Relaxed structures from a DFT study of Ti on Si's site at the C core of the Frank partial of vacancy type in SiC (P63mc)

They can include metastable forms and reference structures, such as a clean host or a free molecule. Learned potentials proposed many of the starting structures, and made any amorphous part.

The defect in the dipole's cell (C360Si359Ti, charge -2), relaxed in r2SCAN:
720
Lattice="15.9459 -19.0004 0.0069 16.0182 19.0004 0.1043 0 0 12.3107" pbc="T T T"
Si 19.473 -8.427 0.046
C 14.196 -6.487 0.042
C 21.253 -8.989 0.051
Si 24.8 -8.029 0.067
C 19.48 -6.542 0.061
Si 15.982 -5.926 0.056
Si 21.237 -5.856 0.066
C 16.028 -4.057 0.083
C 21.251 -3.997 0.077
C 10.711 -3.716 0.053
Si 17.795 -3.432 0.084
Si 12.549 -3.339 0.084
Si 22.991 -3.302 0.07
C 17.866 -1.563 0.106
Si 16.13 -0.933 0.122
Si 21.349 -0.898 0.097
C 16.107 0.931 0.14
C 21.237 0.92 0.13
Si 19.524 1.543 0.123
C 8.984 2.873 0.114
C 14.286 3.411 0.135
C 19.486 3.419 0.109
Si 10.733 3.753 0.137
Si 21.257 3.964 0.101
Si 16.031 4.055 0.12
C 10.689 5.611 0.105
Si 7.119 5.765 0.064
C 21.278 5.838 0.09
C 16.008 5.93 0.103
Si 12.459 6.38 0.104
Si 17.774 6.565 0.095
C 7.128 7.668 0.062
C 12.469 8.258 0.09
C 17.768 8.46 0.083
Si 10.662 8.692 0.083
Si 15.993 9.077 0.084
C 10.664 10.571 0.069
C 12.687 -1.512 0.156
Si 10.978 -0.874 0.2
Si 14.379 1.551 0.168
C 11.033 0.917 0.259
Si 9.218 1.027 0.337
Ti 6.441 0.288 1.13
C 7.999 -3.344 1.41
Si 4.452 -2.312 1.445
C 4.438 -0.398 1.408
C 16.788 -16.751 1.496
C 18.621 -14.194 1.533
C 13.24 -14.035 1.522
Si 15.034 -13.488 1.529
C 15.047 -11.567 1.55
C 9.734 -11.102 1.529
Si 13.288 -10.823 1.544
C 7.946 -8.396 1.508
Si 11.515 -8.152 1.542
C 6.165 -5.687 1.486
Si 7.971 -5.245 1.468
C 2.625 -2.919 1.467
Si 0.786 0.322 1.462
C 6.364 2.443 1.517
Si 2.666 2.881 1.492
Si 20.404 -13.499 1.558
C 20.402 -11.573 1.577
Si 18.608 -10.988 1.566
C 18.598 -9.09 1.579
C 13.268 -8.929 1.556
C 23.926 -8.739 1.604
Si 16.83 -8.452 1.575
Si 22.119 -8.296 1.595
C 16.843 -6.564 1.593
C 22.118 -6.432 1.603
C 11.52 -6.268 1.554
Si 18.611 -5.93 1.601
Si 13.34 -5.833 1.583
Si 23.866 -5.698 1.606
C 18.644 -4.061 1.619
C 13.396 -3.983 1.619
C 23.842 -3.885 1.609
Si 15.182 -3.416 1.626
Si 20.398 -3.396 1.619
Si 9.812 -3.024 1.591
Si 25.487 -2.95 1.608
C 29.112 -2.932 1.601
C 20.483 -1.543 1.635
Si 24.217 -1.065 1.603
Si 18.729 -0.931 1.644
C 30.901 -0.306 1.586
C 25.291 0.467 1.574
Si 27.188 0.526 1.592
C 27.377 2.523 1.609
Si 29.188 3.024 1.61
C 22.097 3.348 1.64
Si 8.033 3.357 1.629
Si 23.884 3.78 1.614
Si 18.644 4.048 1.648
C 8.041 5.253 1.615
C 23.937 5.64 1.618
C 13.369 5.844 1.646
C 18.64 5.928 1.635
Si 25.756 5.994 1.625
Si 9.78 6.115 1.638
Si 15.127 6.536 1.64
Si 20.421 6.492 1.629
C 9.8 7.994 1.624
Si 7.984 8.387 1.605
C 15.123 8.423 1.626
C 20.418 8.381 1.619
Si 23.994 8.71 1.62
Si 13.33 8.946 1.626
Si 18.658 9.069 1.62
C 13.319 10.845 1.612
C 18.642 10.97 1.609
Si 11.51 11.31 1.608
Si 22.202 11.402 1.607
Si 16.858 11.629 1.609
C 11.495 13.223 1.602
C 16.84 13.549 1.598
Si 13.216 14.096 1.6
Si 18.635 14.165 1.59
Si 14.971 16.756 1.586
C 15.269 -1.552 1.661
Si 13.544 -0.915 1.691
C 13.551 0.927 1.717
C 18.669 0.929 1.662
Si 22.192 1.479 1.676
Si 16.946 1.561 1.673
C 11.672 3.324 1.685
C 16.888 3.439 1.659
Si 13.407 3.992 1.671
C 9.919 -1.181 1.753
Si 11.815 1.509 1.775
C 8.694 -0.092 2.012
C 7.29 -0.646 2.643
Si 7.18 -2.561 2.918
Si 3.548 0.297 2.942
C 14.048 -16.691 3.041
Si 15.873 -16.099 3.04
Si 8.848 -7.862 3.047
C 8.834 -5.963 3.025
Si 5.309 -4.964 3.02
C 5.343 -3.023 2.988
C 1.705 -0.325 2.994
C 3.59 2.242 3.019
Si 5.402 2.955 3.042
C 15.918 -14.17 3.065
Si 17.714 -13.552 3.075
Si 12.384 -13.3 3.064
C 17.72 -11.631 3.099
C 12.389 -11.382 3.08
Si 15.944 -10.967 3.093
Si 21.264 -10.873 3.125
Si 10.638 -10.577 3.07
C 15.937 -9.071 3.108
C 21.252 -8.988 3.129
C 10.603 -8.682 3.075
Si 14.179 -8.365 3.101
Si 19.473 -8.426 3.123
Si 24.8 -8.029 3.145
C 14.196 -6.487 3.12
C 19.48 -6.542 3.138
C 24.801 -6.163 3.145
Si 15.982 -5.926 3.134
Si 21.237 -5.856 3.143
Si 10.66 -5.578 3.091
Si 26.519 -5.248 3.147
C 10.705 -3.71 3.13
Si 22.991 -3.302 3.148
C 26.49 -3.325 3.146
Si 28.159 -2.321 3.14
C 23.149 -1.418 3.148
C 28.081 -0.27 3.131
Si 29.96 0.353 3.13
Si 24.453 1.26 3.104
C 24.712 3.099 3.147
C 5.375 4.909 3.099
Si 7.117 5.766 3.145
C 7.127 7.669 3.143
C 10.664 10.571 3.148
C 21.304 10.836 3.148
Si 14.175 11.556 3.149
Si 19.538 11.576 3.146
C 14.147 13.495 3.14
C 19.526 13.496 3.132
Si 15.927 14.187 3.135
C 15.903 16.114 3.125
Si 17.724 16.747 3.107
C 16.028 -4.057 3.16
C 21.251 -3.997 3.155
Si 17.795 -3.432 3.161
Si 12.545 -3.337 3.16
C 17.865 -1.563 3.183
C 12.671 -1.509 3.227
Si 16.129 -0.932 3.198
Si 21.35 -0.898 3.174
C 16.106 0.932 3.216
C 21.237 0.92 3.207
Si 19.524 1.543 3.2
Si 14.377 1.551 3.244
C 8.981 2.876 3.185
Si 26.543 3.317 3.151
C 14.286 3.411 3.212
C 19.487 3.419 3.186
Si 10.728 3.753 3.213
Si 21.257 3.965 3.178
Si 16.03 4.055 3.197
C 26.609 5.249 3.162
C 10.688 5.612 3.182
C 21.278 5.838 3.168
C 16.008 5.93 3.18
Si 23.079 6.313 3.158
Si 12.458 6.38 3.183
Si 17.774 6.565 3.173
C 23.077 8.195 3.158
C 12.469 8.258 3.168
C 17.768 8.46 3.161
Si 10.662 8.692 3.162
Si 21.323 8.942 3.157
Si 15.993 9.076 3.163
C 15.974 10.979 3.151
Si 10.957 -0.874 3.275
C 11.012 0.915 3.33
Si 9.194 1.03 3.437
Si 6.309 0.237 4.296
C 4.474 -0.362 4.45
Si 7.971 -5.246 4.55
C 7.998 -3.346 4.494
C 2.626 -2.907 4.543
Si 4.452 -2.315 4.513
Si 0.78 0.322 4.539
C 16.785 -16.752 4.574
C 18.619 -14.195 4.612
C 13.24 -14.035 4.6
Si 15.033 -13.488 4.607
Si 20.401 -13.498 4.638
C 15.046 -11.567 4.628
C 9.734 -11.102 4.607
Si 18.607 -10.988 4.645
Si 13.288 -10.823 4.622
C 13.268 -8.929 4.634
C 7.946 -8.396 4.587
Si 11.515 -8.151 4.619
C 11.52 -6.267 4.63
C 6.164 -5.688 4.564
C 6.34 2.299 4.563
Si 2.663 2.88 4.564
C 20.4 -11.573 4.659
C 18.598 -9.09 4.657
C 23.926 -8.74 4.682
Si 16.83 -8.452 4.652
Si 22.119 -8.296 4.673
C 16.844 -6.564 4.67
C 22.118 -6.432 4.681
Si 18.611 -5.93 4.679
Si 13.34 -5.832 4.659
Si 23.866 -5.698 4.684
C 18.644 -4.062 4.696
C 13.395 -3.982 4.694
C 23.842 -3.885 4.687
Si 15.181 -3.416 4.702
Si 20.398 -3.396 4.697
Si 9.813 -3.019 4.675
Si 25.487 -2.95 4.686
C 29.111 -2.933 4.679
C 15.266 -1.552 4.735
C 20.483 -1.543 4.712
Si 24.217 -1.065 4.681
Si 18.73 -0.931 4.721
C 30.897 -0.306 4.666
C 25.291 0.467 4.652
Si 27.188 0.526 4.67
C 18.669 0.929 4.739
Si 16.946 1.561 4.749
C 27.377 2.523 4.687
Si 29.188 3.024 4.688
Si 8.032 3.315 4.702
C 22.097 3.348 4.717
C 16.888 3.439 4.736
Si 23.884 3.78 4.692
Si 13.405 3.991 4.748
Si 18.644 4.048 4.725
C 8.028 5.226 4.693
C 23.937 5.639 4.695
C 13.369 5.843 4.724
C 18.64 5.928 4.713
Si 25.756 5.993 4.702
Si 9.777 6.105 4.715
Si 15.126 6.536 4.718
Si 20.421 6.492 4.706
C 9.798 7.988 4.702
Si 7.983 8.385 4.684
C 15.122 8.423 4.704
C 20.418 8.381 4.697
Si 23.994 8.71 4.698
Si 13.33 8.946 4.704
Si 18.658 9.068 4.698
C 13.319 10.845 4.69
C 18.642 10.97 4.688
Si 11.51 11.31 4.686
Si 22.202 11.401 4.686
Si 16.859 11.63 4.687
C 11.495 13.223 4.68
C 16.841 13.552 4.676
Si 13.216 14.096 4.678
Si 18.637 14.168 4.667
Si 14.97 16.756 4.664
C 9.935 -1.182 4.849
Si 13.539 -0.915 4.763
C 13.547 0.927 4.79
Si 11.809 1.505 4.846
Si 22.192 1.479 4.754
C 11.671 3.321 4.76
C 8.75 -0.069 5.093
C 7.272 -0.56 5.66
Si 7.178 -2.519 5.978
Si 3.555 0.304 6.021
C 14.048 -16.691 6.119
Si 15.873 -16.099 6.119
C 15.918 -14.171 6.143
Si 12.384 -13.3 6.142
Si 10.638 -10.576 6.148
Si 8.848 -7.862 6.125
C 8.835 -5.962 6.103
Si 5.313 -4.957 6.095
C 5.345 -3.009 6.06
C 1.717 -0.326 6.065
C 3.586 2.239 6.096
Si 5.398 2.915 6.114
Si 17.713 -13.554 6.153
C 17.719 -11.633 6.177
C 12.389 -11.382 6.157
Si 15.944 -10.967 6.171
Si 21.265 -10.875 6.203
C 15.937 -9.071 6.185
C 21.254 -8.99 6.208
C 10.603 -8.682 6.153
Si 14.179 -8.365 6.178
Si 19.474 -8.428 6.201
Si 24.8 -8.03 6.223
C 14.197 -6.487 6.196
C 19.481 -6.543 6.216
C 24.801 -6.163 6.223
Si 15.983 -5.926 6.211
Si 21.237 -5.856 6.221
Si 10.662 -5.578 6.169
Si 26.519 -5.248 6.225
C 16.029 -4.058 6.236
C 21.251 -3.997 6.233
C 10.709 -3.712 6.208
Si 17.795 -3.432 6.238
Si 12.548 -3.338 6.237
Si 22.991 -3.302 6.226
C 26.49 -3.325 6.224
Si 28.159 -2.321 6.218
C 23.149 -1.417 6.225
C 28.08 -0.27 6.21
Si 29.959 0.353 6.209
Si 24.453 1.26 6.182
C 24.711 3.099 6.225
Si 26.543 3.317 6.229
C 5.382 4.879 6.164
C 26.609 5.249 6.24
Si 7.117 5.754 6.221
C 21.277 5.838 6.246
Si 23.078 6.313 6.236
C 7.128 7.66 6.22
C 23.077 8.194 6.236
C 12.468 8.257 6.245
C 17.768 8.46 6.239
Si 10.661 8.689 6.239
Si 21.323 8.942 6.235
Si 15.993 9.077 6.24
C 10.664 10.569 6.225
C 21.304 10.837 6.226
C 15.975 10.98 6.229
Si 14.175 11.556 6.227
Si 19.539 11.579 6.224
C 14.148 13.495 6.218
C 19.529 13.501 6.209
Si 15.928 14.188 6.213
C 15.905 16.115 6.202
Si 17.726 16.749 6.186
C 17.865 -1.563 6.258
C 12.684 -1.511 6.308
Si 16.129 -0.932 6.273
Si 21.349 -0.898 6.252
C 16.106 0.931 6.291
C 21.236 0.92 6.285
Si 19.524 1.543 6.278
Si 14.377 1.55 6.318
C 8.982 2.867 6.265
C 14.286 3.411 6.288
C 19.486 3.419 6.264
Si 10.729 3.749 6.29
Si 21.257 3.964 6.256
Si 16.03 4.055 6.274
C 10.687 5.608 6.26
C 16.008 5.93 6.258
Si 12.458 6.379 6.26
Si 17.774 6.565 6.251
Si 10.974 -0.871 6.357
C 11.032 0.918 6.413
Si 9.214 1.024 6.522
Si 6.344 0.234 7.371
C 4.491 -0.358 7.522
C 6.167 -5.682 7.64
Si 7.972 -5.235 7.621
C 8.001 -3.325 7.56
C 2.631 -2.904 7.621
Si 4.458 -2.31 7.59
Si 0.789 0.323 7.617
C 6.347 2.289 7.643
Si 2.664 2.878 7.645
C 16.788 -16.752 7.652
C 18.621 -14.198 7.689
C 13.24 -14.035 7.678
Si 15.033 -13.488 7.685
Si 20.407 -13.514 7.711
C 15.046 -11.567 7.705
C 20.403 -11.584 7.733
C 9.734 -11.102 7.684
Si 18.609 -10.992 7.721
Si 13.288 -10.823 7.699
C 18.599 -9.093 7.735
C 13.269 -8.929 7.711
Si 16.831 -8.453 7.73
C 7.945 -8.397 7.663
Si 11.516 -8.152 7.696
C 16.844 -6.565 7.748
C 11.523 -6.269 7.707
Si 13.341 -5.833 7.736
Si 9.82 -3.018 7.75
C 30.903 -0.306 7.743
C 25.291 0.467 7.73
Si 27.187 0.526 7.748
Si 18.64 14.17 7.745
Si 14.972 16.757 7.742
C 23.926 -8.742 7.759
Si 22.12 -8.296 7.75
C 22.118 -6.433 7.759
Si 18.611 -5.931 7.756
Si 23.866 -5.698 7.761
C 18.644 -4.062 7.774
C 13.399 -3.984 7.771
C 23.842 -3.885 7.764
Si 15.184 -3.416 7.779
Si 20.397 -3.396 7.774
Si 25.487 -2.949 7.764
C 29.113 -2.932 7.757
C 15.275 -1.553 7.812
C 20.482 -1.543 7.79
Si 24.216 -1.065 7.758
Si 13.552 -0.915 7.84
Si 18.728 -0.931 7.799
C 18.668 0.928 7.816
Si 22.191 1.479 7.831
Si 16.945 1.561 7.827
C 27.377 2.523 7.764
Si 29.188 3.024 7.766
Si 8.034 3.311 7.781
C 11.674 3.323 7.838
C 22.097 3.348 7.795
C 16.888 3.439 7.813
Si 23.884 3.78 7.769
Si 13.407 3.992 7.825
Si 18.643 4.048 7.803
C 8.029 5.221 7.771
C 23.937 5.64 7.773
C 13.37 5.843 7.801
C 18.64 5.928 7.791
Si 25.756 5.994 7.78
Si 9.777 6.103 7.792
Si 15.127 6.536 7.795
Si 20.421 6.492 7.784
C 9.798 7.985 7.779
Si 7.983 8.382 7.761
C 15.122 8.423 7.782
C 20.418 8.382 7.775
Si 23.994 8.71 7.775
Si 13.33 8.946 7.781
Si 18.658 9.069 7.776
C 13.319 10.845 7.768
C 18.643 10.971 7.765
Si 11.51 11.31 7.763
Si 22.204 11.404 7.763
Si 16.86 11.631 7.765
C 11.496 13.222 7.757
C 16.843 13.554 7.753
Si 13.217 14.096 7.756
C 9.952 -1.183 7.928
C 13.559 0.927 7.869
Si 11.825 1.508 7.923
C 8.762 -0.079 8.169
C 7.292 -0.569 8.73
C 5.352 -3.007 9.137
Si 7.187 -2.521 9.058
C 1.727 -0.325 9.143
Si 3.57 0.305 9.102
C 14.049 -16.691 9.197
Si 15.875 -16.099 9.197
C 15.918 -14.171 9.22
Si 17.713 -13.554 9.23
Si 12.384 -13.299 9.22
C 12.389 -11.382 9.235
Si 15.944 -10.967 9.248
Si 10.638 -10.576 9.225
C 10.604 -8.682 9.23
Si 8.849 -7.862 9.2
C 8.837 -5.962 9.175
Si 10.665 -5.581 9.244
Si 5.316 -4.955 9.173
C 3.591 2.238 9.177
Si 5.404 2.908 9.198
C 5.385 4.875 9.243
C 17.72 -11.634 9.254
Si 21.265 -10.876 9.278
C 15.937 -9.071 9.263
C 21.254 -8.99 9.284
Si 14.179 -8.366 9.256
Si 19.474 -8.428 9.278
Si 24.8 -8.03 9.3
C 14.197 -6.487 9.274
C 19.481 -6.543 9.293
C 24.801 -6.163 9.3
Si 15.983 -5.927 9.289
Si 21.237 -5.856 9.299
Si 26.519 -5.248 9.302
C 16.029 -4.058 9.315
C 21.251 -3.997 9.31
C 10.716 -3.717 9.281
Si 17.795 -3.433 9.316
Si 12.554 -3.34 9.313
Si 22.991 -3.302 9.303
C 26.491 -3.325 9.301
Si 28.159 -2.321 9.295
C 17.866 -1.563 9.338
C 23.148 -1.417 9.303
Si 21.349 -0.898 9.33
C 28.082 -0.27 9.287
Si 29.962 0.353 9.286
Si 24.453 1.26 9.26
C 8.986 2.864 9.344
C 24.711 3.099 9.303
Si 26.543 3.317 9.306
C 19.486 3.418 9.342
Si 21.256 3.964 9.334
C 26.609 5.25 9.318
C 10.688 5.608 9.338
Si 7.118 5.753 9.298
C 21.277 5.838 9.324
C 16.008 5.93 9.335
Si 23.078 6.313 9.314
Si 12.459 6.379 9.337
Si 17.774 6.565 9.328
C 7.128 7.66 9.297
C 23.077 8.195 9.313
C 12.468 8.257 9.323
C 17.768 8.46 9.317
Si 10.661 8.689 9.316
Si 21.323 8.943 9.312
Si 15.993 9.077 9.318
C 10.664 10.569 9.302
C 21.305 10.839 9.303
C 15.975 10.981 9.306
Si 14.175 11.557 9.305
Si 19.54 11.58 9.301
C 14.149 13.496 9.296
C 19.531 13.503 9.286
Si 15.93 14.189 9.291
C 15.908 16.117 9.28
Si 17.731 16.75 9.265
C 12.701 -1.515 9.381
Si 10.999 -0.874 9.427
Si 16.13 -0.933 9.353
C 16.108 0.931 9.371
C 21.236 0.92 9.362
Si 19.523 1.543 9.355
Si 14.38 1.55 9.398
C 14.287 3.411 9.367
Si 10.732 3.75 9.368
Si 16.031 4.055 9.352
C 11.047 0.917 9.487
Si 9.234 1.023 9.59
Si 6.37 0.214 10.453
C 8.014 -3.344 10.633
C 4.509 -0.36 10.607
C 16.791 -16.752 10.73
C 7.947 -8.395 10.74
C 6.169 -5.682 10.718
Si 7.977 -5.243 10.696
C 2.635 -2.903 10.699
Si 4.465 -2.312 10.672
Si 0.791 0.323 10.694
C 6.357 2.292 10.738
Si 2.669 2.878 10.726
C 18.622 -14.197 10.765
C 13.24 -14.035 10.756
Si 15.033 -13.488 10.762
Si 20.404 -13.503 10.785
C 15.046 -11.567 10.783
C 20.401 -11.576 10.806
C 9.734 -11.102 10.762
Si 18.607 -10.989 10.797
Si 13.288 -10.823 10.777
C 18.598 -9.091 10.812
C 13.269 -8.929 10.789
C 23.926 -8.74 10.836
Si 16.83 -8.452 10.807
Si 22.119 -8.296 10.827
Si 11.515 -8.152 10.774
C 16.843 -6.564 10.826
C 22.118 -6.432 10.836
C 11.521 -6.269 10.786
Si 18.611 -5.93 10.834
Si 13.34 -5.833 10.815
Si 23.866 -5.698 10.839
C 23.842 -3.885 10.842
Si 9.831 -3.027 10.82
Si 25.487 -2.95 10.841
C 29.113 -2.932 10.834
Si 24.216 -1.065 10.836
C 30.904 -0.305 10.819
C 25.291 0.467 10.807
Si 27.188 0.527 10.825
C 27.377 2.523 10.842
Si 29.188 3.024 10.843
Si 23.884 3.78 10.847
C 8.03 5.225 10.849
Si 7.983 8.385 10.837
C 13.319 10.845 10.845
C 18.643 10.971 10.842
Si 11.51 11.31 10.84
Si 22.204 11.405 10.84
Si 16.86 11.631 10.842
C 11.496 13.223 10.834
C 16.844 13.554 10.831
Si 13.217 14.096 10.833
Si 18.642 14.171 10.824
Si 14.973 16.757 10.82
C 18.644 -4.061 10.852
C 13.398 -3.983 10.852
Si 15.183 -3.416 10.858
Si 20.397 -3.396 10.852
C 15.273 -1.553 10.894
C 20.483 -1.543 10.868
Si 13.549 -0.916 10.923
Si 18.729 -0.931 10.877
C 18.669 0.929 10.895
Si 22.191 1.479 10.909
Si 16.946 1.561 10.906
Si 8.038 3.316 10.86
C 11.674 3.323 10.918
C 22.097 3.348 10.873
C 16.888 3.439 10.892
Si 13.408 3.992 10.904
Si 18.644 4.048 10.881
C 23.937 5.64 10.851
C 13.37 5.843 10.879
C 18.64 5.928 10.868
Si 25.756 5.994 10.858
Si 9.778 6.105 10.87
Si 15.127 6.536 10.873
Si 20.421 6.492 10.862
C 9.798 7.987 10.857
C 15.123 8.423 10.859
C 20.418 8.382 10.852
Si 23.995 8.71 10.852
Si 13.33 8.946 10.859
Si 18.658 9.07 10.853
C 9.989 -1.196 10.984
C 13.557 0.926 10.951
Si 11.824 1.509 11.004
C 8.805 -0.118 11.217
C 7.396 -0.635 11.739
Si 7.199 -2.536 12.126
C 5.355 -3.006 12.218
C 1.723 -0.326 12.219
Si 3.575 0.3 12.195
C 14.049 -16.691 12.274
Si 15.875 -16.099 12.274
C 15.919 -14.17 12.297
Si 17.714 -13.553 12.308
Si 12.384 -13.299 12.297
C 17.72 -11.632 12.331
C 12.389 -11.382 12.313
Si 15.944 -10.967 12.326
Si 10.638 -10.576 12.303
C 15.937 -9.071 12.341
C 10.603 -8.682 12.308
Si 14.179 -8.365 12.334
Si 8.849 -7.862 12.28
C 8.836 -5.962 12.256
Si 10.662 -5.581 12.325
Si 5.316 -4.954 12.252
Si 24.453 1.26 12.337
C 3.598 2.242 12.259
Si 5.408 2.949 12.287
C 5.378 4.905 12.313
Si 17.731 16.747 12.345
Si 21.264 -10.873 12.355
C 24.801 -6.163 12.378
Si 26.519 -5.248 12.38
C 26.491 -3.325 12.379
Si 28.159 -2.321 12.372
C 23.149 -1.418 12.381
C 28.081 -0.27 12.364
Si 29.961 0.353 12.362
C 24.712 3.099 12.38
Si 26.543 3.317 12.384
C 26.609 5.25 12.395
Si 23.079 6.313 12.391
C 23.078 8.195 12.391
Si 21.323 8.943 12.39
C 21.305 10.837 12.38
C 15.974 10.98 12.383
Si 14.175 11.557 12.382
Si 19.541 11.579 12.379
C 14.148 13.496 12.373
C 19.531 13.502 12.364
Si 15.929 14.188 12.369
C 15.907 16.116 12.357
